Relaxed structures from a DFT study of these cases:
- the reaction H2 → H* + H* (on the surface's metal atoms) on bare TiN(100)
- the reaction H2 → H* + H* (with one H going to the surface's N) on bare TiN(100)
- H2 adsorbed on bare TiN(100)

They can include metastable forms and reference structures, such as a clean host or a free molecule. Learned potentials proposed many of the starting structures, and made any amorphous part.

A slab (H2N52Ti52), relaxed in r2SCAN+rVV10 with the first 52 atoms held:
106
Lattice="10.77 0 0 0 10.77 0 0 0 22.5" pbc="T T F"
N 0 0 6
Ti 2.071 0.414 6
N 4.142 0.828 6
Ti 6.214 1.243 6
N 8.285 1.657 6
Ti 10.356 2.071 6
N 1.657 2.485 6
Ti 3.728 2.9 6
N 5.799 3.314 6
Ti 7.87 3.728 6
N 9.942 4.142 6
Ti 1.243 4.557 6
N 3.314 4.971 6
Ti 5.385 5.385 6
N 7.456 5.799 6
Ti 9.527 6.214 6
N 0.828 6.628 6
Ti 2.9 7.042 6
N 4.971 7.456 6
Ti 7.042 7.87 6
N 9.113 8.285 6
Ti 0.414 8.699 6
N 2.485 9.113 6
Ti 4.557 9.527 6
N 6.628 9.942 6
Ti 8.699 10.356 6
Ti 0 0 8.112
N 2.071 0.414 8.112
Ti 4.142 0.828 8.112
N 6.214 1.243 8.112
Ti 8.285 1.657 8.112
N 10.356 2.071 8.112
Ti 1.657 2.485 8.112
N 3.728 2.9 8.112
Ti 5.799 3.314 8.112
N 7.87 3.728 8.112
Ti 9.942 4.142 8.112
N 1.243 4.557 8.112
Ti 3.314 4.971 8.112
N 5.385 5.385 8.112
Ti 7.456 5.799 8.112
N 9.527 6.214 8.112
Ti 0.828 6.628 8.112
N 2.9 7.042 8.112
Ti 4.971 7.456 8.112
N 7.042 7.87 8.112
Ti 9.113 8.285 8.112
N 0.414 8.699 8.112
Ti 2.485 9.113 8.112
N 4.557 9.527 8.112
Ti 6.628 9.942 8.112
N 8.699 10.356 8.112
N -0.001 0 10.242
Ti 2.068 0.415 10.224
N 4.144 0.829 10.242
Ti 6.224 1.244 10.236
N 8.284 1.658 10.231
Ti 10.345 2.068 10.236
N 1.655 2.485 10.242
Ti 3.731 2.899 10.225
N 5.8 3.313 10.242
Ti 7.872 3.716 10.241
N 9.941 4.141 10.241
Ti 1.244 4.556 10.226
N 3.315 4.97 10.24
Ti 5.387 5.385 10.226
N 7.457 5.797 10.243
Ti 9.527 6.211 10.224
N 0.827 6.627 10.24
Ti 2.9 7.042 10.226
N 4.971 7.456 10.24
Ti 7.042 7.873 10.224
N 9.112 8.287 10.242
Ti 0.413 8.698 10.225
N 2.485 9.114 10.24
Ti 4.557 9.528 10.226
N 6.628 9.942 10.241
Ti 8.697 10.369 10.241
Ti 4.141 0.828 12.236
Ti 1.658 2.484 12.236
Ti 5.793 3.316 12.236
Ti 9.946 4.148 12.236
Ti 3.312 4.971 12.236
Ti 7.457 5.8 12.237
Ti 0.829 6.63 12.235
Ti 4.971 7.455 12.236
Ti 9.112 8.283 12.236
Ti 2.487 9.113 12.235
Ti 6.624 9.938 12.236
Ti 0.005 10.766 12.236
Ti 8.285 1.658 12.27
N 2.072 0.414 12.391
N 6.205 1.24 12.387
N 10.364 2.073 12.386
N 3.727 2.9 12.392
N 7.868 3.738 12.397
N 1.244 4.557 12.391
N 5.383 5.386 12.391
N 9.528 6.215 12.391
N 2.9 7.042 12.391
N 7.041 7.869 12.391
N 0.416 8.698 12.391
N 4.556 9.526 12.392
N 8.701 10.346 12.396
H 8.345 1.274 14.477
H 8.231 2.022 14.483

A slab (H2N52Ti52), relaxed in r2SCAN+rVV10 with the first 52 atoms held:
106
Lattice="10.77 0 0 0 10.77 0 0 0 22.5" pbc="T T F"
N 0 0 6
Ti 2.071 0.414 6
N 4.142 0.828 6
Ti 6.214 1.243 6
N 8.285 1.657 6
Ti 10.356 2.071 6
N 1.657 2.485 6
Ti 3.728 2.9 6
N 5.799 3.314 6
Ti 7.87 3.728 6
N 9.942 4.142 6
Ti 1.243 4.557 6
N 3.314 4.971 6
Ti 5.385 5.385 6
N 7.456 5.799 6
Ti 9.527 6.214 6
N 0.828 6.628 6
Ti 2.9 7.042 6
N 4.971 7.456 6
Ti 7.042 7.87 6
N 9.113 8.285 6
Ti 0.414 8.699 6
N 2.485 9.113 6
Ti 4.557 9.527 6
N 6.628 9.942 6
Ti 8.699 10.356 6
Ti 0 0 8.112
N 2.071 0.414 8.112
Ti 4.142 0.828 8.112
N 6.214 1.243 8.112
Ti 8.285 1.657 8.112
N 10.356 2.071 8.112
Ti 1.657 2.485 8.112
N 3.728 2.9 8.112
Ti 5.799 3.314 8.112
N 7.87 3.728 8.112
Ti 9.942 4.142 8.112
N 1.243 4.557 8.112
Ti 3.314 4.971 8.112
N 5.385 5.385 8.112
Ti 7.456 5.799 8.112
N 9.527 6.214 8.112
Ti 0.828 6.628 8.112
N 2.9 7.042 8.112
Ti 4.971 7.456 8.112
N 7.042 7.87 8.112
Ti 9.113 8.285 8.112
N 0.414 8.699 8.112
Ti 2.485 9.113 8.112
N 4.557 9.527 8.112
Ti 6.628 9.942 8.112
N 8.699 10.356 8.112
Ti 2.071 0.414 10.226
N 4.142 0.828 10.241
Ti 6.214 1.242 10.227
N 8.285 1.656 10.242
Ti 10.355 2.068 10.225
N 1.656 2.485 10.24
Ti 3.728 2.899 10.226
N 5.8 3.314 10.24
Ti 7.87 3.731 10.225
N 9.941 4.144 10.242
Ti 1.243 4.557 10.226
N 3.314 4.971 10.24
Ti 5.386 5.386 10.227
N 7.457 5.8 10.242
Ti 9.525 6.225 10.238
N 0.827 6.628 10.242
Ti 2.897 7.042 10.225
N 4.973 7.457 10.242
Ti 7.054 7.872 10.238
N 9.113 8.285 10.232
Ti 0.403 8.697 10.238
N 2.484 9.113 10.242
Ti 4.559 9.527 10.224
N 6.629 9.941 10.242
Ti 8.701 10.344 10.238
N 0 10.769 10.241
Ti 0.002 0.003 12.236
Ti 4.141 0.829 12.236
Ti 8.285 1.659 12.236
Ti 1.657 2.486 12.236
Ti 5.798 3.312 12.236
Ti 9.941 4.142 12.236
Ti 3.316 4.97 12.236
Ti 7.454 5.795 12.237
Ti 0.834 6.624 12.236
Ti 4.97 7.456 12.236
Ti 2.487 9.113 12.236
Ti 6.623 9.945 12.236
Ti 9.113 8.283 12.271
N 2.072 0.416 12.391
N 6.213 1.243 12.392
N 10.356 2.072 12.391
N 3.728 2.9 12.391
N 7.87 3.726 12.391
N 1.244 4.555 12.391
N 5.384 5.384 12.391
N 9.529 6.204 12.392
N 2.901 7.041 12.392
N 7.033 7.868 12.392
N 0.424 8.702 12.392
N 4.555 9.528 12.391
N 8.698 10.365 12.39
H 9.444 8.087 14.482
H 8.795 8.474 14.489

A slab (H2N52Ti52), relaxed in r2SCAN+rVV10 with the first 52 atoms held:
106
Lattice="10.77 0 0 0 10.77 0 0 0 22.5" pbc="T T F"
N 0 0 6
Ti 2.071 0.414 6
N 4.142 0.828 6
Ti 6.214 1.243 6
N 8.285 1.657 6
Ti 10.356 2.071 6
N 1.657 2.485 6
Ti 3.728 2.9 6
N 5.799 3.314 6
Ti 7.87 3.728 6
N 9.942 4.142 6
Ti 1.243 4.557 6
N 3.314 4.971 6
Ti 5.385 5.385 6
N 7.456 5.799 6
Ti 9.527 6.214 6
N 0.828 6.628 6
Ti 2.9 7.042 6
N 4.971 7.456 6
Ti 7.042 7.87 6
N 9.113 8.285 6
Ti 0.414 8.699 6
N 2.485 9.113 6
Ti 4.557 9.527 6
N 6.628 9.942 6
Ti 8.699 10.356 6
Ti 0 0 8.112
N 2.071 0.414 8.112
Ti 4.142 0.828 8.112
N 6.214 1.243 8.112
Ti 8.285 1.657 8.112
N 10.356 2.071 8.112
Ti 1.657 2.485 8.112
N 3.728 2.9 8.112
Ti 5.799 3.314 8.112
N 7.87 3.728 8.112
Ti 9.942 4.142 8.112
N 1.243 4.557 8.112
Ti 3.314 4.971 8.112
N 5.385 5.385 8.112
Ti 7.456 5.799 8.112
N 9.527 6.214 8.112
Ti 0.828 6.628 8.112
N 2.9 7.042 8.112
Ti 4.971 7.456 8.112
N 7.042 7.87 8.112
Ti 9.113 8.285 8.112
N 0.414 8.699 8.112
Ti 2.485 9.113 8.112
N 4.557 9.527 8.112
Ti 6.628 9.942 8.112
N 8.699 10.356 8.112
Ti 2.071 0.413 10.226
N 4.142 0.828 10.241
Ti 6.214 1.242 10.227
N 8.285 1.656 10.242
Ti 10.356 2.068 10.226
N 1.656 2.485 10.241
Ti 3.728 2.899 10.226
N 5.799 3.314 10.24
Ti 7.869 3.731 10.224
N 9.941 4.144 10.241
Ti 1.243 4.556 10.226
N 3.314 4.971 10.24
Ti 5.386 5.386 10.227
N 7.457 5.8 10.242
Ti 9.526 6.225 10.235
N 0.827 6.627 10.242
Ti 2.897 7.042 10.225
N 4.973 7.457 10.242
Ti 7.055 7.872 10.241
N 9.113 8.285 10.232
Ti 0.402 8.696 10.24
N 2.483 9.113 10.242
Ti 4.559 9.527 10.224
N 6.629 9.941 10.242
Ti 8.701 10.346 10.235
N 0 10.768 10.242
Ti 0.002 0.003 12.237
Ti 4.141 0.828 12.236
Ti 8.285 1.659 12.236
Ti 1.657 2.486 12.236
Ti 5.798 3.312 12.236
Ti 9.941 4.142 12.236
Ti 3.315 4.97 12.235
Ti 7.454 5.794 12.236
Ti 0.833 6.625 12.235
Ti 4.97 7.457 12.237
Ti 2.486 9.112 12.236
Ti 6.624 9.946 12.236
Ti 9.114 8.284 12.27
N 2.072 0.416 12.391
N 6.213 1.243 12.392
N 10.356 2.072 12.391
N 3.728 2.9 12.391
N 7.87 3.727 12.391
N 1.244 4.555 12.391
N 5.384 5.383 12.391
N 9.529 6.205 12.388
N 2.901 7.041 12.392
N 7.033 7.868 12.396
N 0.423 8.701 12.396
N 4.555 9.528 12.391
N 8.697 10.365 12.386
H 8.745 8.296 14.487
H 9.502 8.288 14.481

A slab (H2N52Ti52), relaxed in r2SCAN+rVV10 with the first 52 atoms held:
106
Lattice="10.77 0 0 0 10.77 0 0 0 22.5" pbc="T T F"
N 0 0 6
Ti 2.071 0.414 6
N 4.142 0.828 6
Ti 6.214 1.243 6
N 8.285 1.657 6
Ti 10.356 2.071 6
N 1.657 2.485 6
Ti 3.728 2.9 6
N 5.799 3.314 6
Ti 7.87 3.728 6
N 9.942 4.142 6
Ti 1.243 4.557 6
N 3.314 4.971 6
Ti 5.385 5.385 6
N 7.456 5.799 6
Ti 9.527 6.214 6
N 0.828 6.628 6
Ti 2.9 7.042 6
N 4.971 7.456 6
Ti 7.042 7.87 6
N 9.113 8.285 6
Ti 0.414 8.699 6
N 2.485 9.113 6
Ti 4.557 9.527 6
N 6.628 9.942 6
Ti 8.699 10.356 6
Ti 0 0 8.112
N 2.071 0.414 8.112
Ti 4.142 0.828 8.112
N 6.214 1.243 8.112
Ti 8.285 1.657 8.112
N 10.356 2.071 8.112
Ti 1.657 2.485 8.112
N 3.728 2.9 8.112
Ti 5.799 3.314 8.112
N 7.87 3.728 8.112
Ti 9.942 4.142 8.112
N 1.243 4.557 8.112
Ti 3.314 4.971 8.112
N 5.385 5.385 8.112
Ti 7.456 5.799 8.112
N 9.527 6.214 8.112
Ti 0.828 6.628 8.112
N 2.9 7.042 8.112
Ti 4.971 7.456 8.112
N 7.042 7.87 8.112
Ti 9.113 8.285 8.112
N 0.414 8.699 8.112
Ti 2.485 9.113 8.112
N 4.557 9.527 8.112
Ti 6.628 9.942 8.112
N 8.699 10.356 8.112
N 0.002 0.001 10.242
Ti 2.084 0.416 10.24
N 4.142 0.829 10.231
Ti 6.201 1.241 10.24
N 8.283 1.656 10.242
Ti 10.358 2.071 10.224
N 1.658 2.485 10.242
Ti 3.73 2.888 10.236
N 5.799 3.313 10.242
Ti 7.871 3.727 10.226
N 9.942 4.142 10.24
Ti 1.244 4.557 10.226
N 3.314 4.969 10.242
Ti 5.385 5.382 10.225
N 7.456 5.799 10.24
Ti 9.528 6.213 10.226
N 0.829 6.628 10.241
Ti 2.9 7.045 10.225
N 4.97 7.458 10.242
Ti 7.041 7.87 10.226
N 9.113 8.285 10.241
Ti 0.414 8.7 10.226
N 2.486 9.114 10.241
Ti 4.554 9.539 10.237
N 6.627 9.942 10.242
Ti 8.696 10.356 10.224
Ti -0.001 0 12.236
Ti 8.286 1.657 12.237
Ti 1.652 2.49 12.236
Ti 5.801 3.318 12.237
Ti 9.94 4.143 12.236
Ti 3.314 4.972 12.236
Ti 7.457 5.801 12.235
Ti 0.828 6.626 12.236
Ti 4.97 7.455 12.236
Ti 9.115 8.284 12.236
Ti 2.483 9.109 12.237
Ti 6.633 9.938 12.236
Ti 4.142 0.829 12.271
N 2.062 0.412 12.394
N 6.223 1.245 12.395
N 10.355 2.072 12.392
N 3.727 2.909 12.389
N 7.872 3.729 12.391
N 1.242 4.557 12.392
N 5.386 5.386 12.391
N 9.528 6.213 12.391
N 2.899 7.04 12.391
N 7.043 7.869 12.391
N 0.413 8.697 12.391
N 4.558 9.518 12.389
N 8.7 10.355 12.392
H 4.472 0.733 14.493
H 3.745 0.941 14.462

A slab (H2N52Ti52), relaxed in r2SCAN+rVV10 with the first 52 atoms held:
106
Lattice="10.77 0 0 0 10.77 0 0 0 22.5" pbc="T T F"
N 0 0 6
Ti 2.071 0.414 6
N 4.142 0.828 6
Ti 6.214 1.243 6
N 8.285 1.657 6
Ti 10.356 2.071 6
N 1.657 2.485 6
Ti 3.728 2.9 6
N 5.799 3.314 6
Ti 7.87 3.728 6
N 9.942 4.142 6
Ti 1.243 4.557 6
N 3.314 4.971 6
Ti 5.385 5.385 6
N 7.456 5.799 6
Ti 9.527 6.214 6
N 0.828 6.628 6
Ti 2.9 7.042 6
N 4.971 7.456 6
Ti 7.042 7.87 6
N 9.113 8.285 6
Ti 0.414 8.699 6
N 2.485 9.113 6
Ti 4.557 9.527 6
N 6.628 9.942 6
Ti 8.699 10.356 6
Ti 0 0 8.112
N 2.071 0.414 8.112
Ti 4.142 0.828 8.112
N 6.214 1.243 8.112
Ti 8.285 1.657 8.112
N 10.356 2.071 8.112
Ti 1.657 2.485 8.112
N 3.728 2.9 8.112
Ti 5.799 3.314 8.112
N 7.87 3.728 8.112
Ti 9.942 4.142 8.112
N 1.243 4.557 8.112
Ti 3.314 4.971 8.112
N 5.385 5.385 8.112
Ti 7.456 5.799 8.112
N 9.527 6.214 8.112
Ti 0.828 6.628 8.112
N 2.9 7.042 8.112
Ti 4.971 7.456 8.112
N 7.042 7.87 8.112
Ti 9.113 8.285 8.112
N 0.414 8.699 8.112
Ti 2.485 9.113 8.112
N 4.557 9.527 8.112
Ti 6.628 9.942 8.112
N 8.699 10.356 8.112
N 0 0 10.242
Ti 2.071 0.414 10.226
N 4.142 0.828 10.241
Ti 6.214 1.243 10.226
N 8.285 1.656 10.242
Ti 10.356 2.069 10.225
N 1.656 2.486 10.241
Ti 3.728 2.9 10.226
N 5.8 3.315 10.241
Ti 7.871 3.731 10.225
N 9.941 4.145 10.242
Ti 1.242 4.558 10.226
N 3.313 4.972 10.241
Ti 5.385 5.386 10.227
N 7.456 5.8 10.241
Ti 9.525 6.224 10.236
N 0.827 6.629 10.242
Ti 2.897 7.042 10.225
N 4.972 7.457 10.242
Ti 7.053 7.872 10.239
N 9.114 8.284 10.232
Ti 0.404 8.698 10.236
N 2.483 9.113 10.241
Ti 4.559 9.527 10.225
N 6.629 9.942 10.242
Ti 8.701 10.345 10.239
Ti 0.002 0.003 12.237
Ti 4.141 0.83 12.236
Ti 8.285 1.659 12.237
Ti 1.657 2.487 12.236
Ti 5.798 3.313 12.236
Ti 9.941 4.143 12.236
Ti 3.315 4.971 12.236
Ti 7.454 5.797 12.237
Ti 0.832 6.625 12.236
Ti 4.969 7.456 12.237
Ti 2.486 9.114 12.236
Ti 6.624 9.945 12.236
Ti 9.114 8.284 12.268
N 2.072 0.416 12.391
N 6.212 1.244 12.391
N 10.356 2.073 12.392
N 3.728 2.9 12.391
N 7.869 3.727 12.391
N 1.243 4.557 12.392
N 5.384 5.384 12.392
N 9.529 6.204 12.391
N 2.9 7.042 12.392
N 7.033 7.868 12.392
N 0.423 8.701 12.392
N 4.555 9.529 12.391
N 8.697 10.366 12.391
H 9.467 8.064 14.46
H 8.822 8.459 14.483
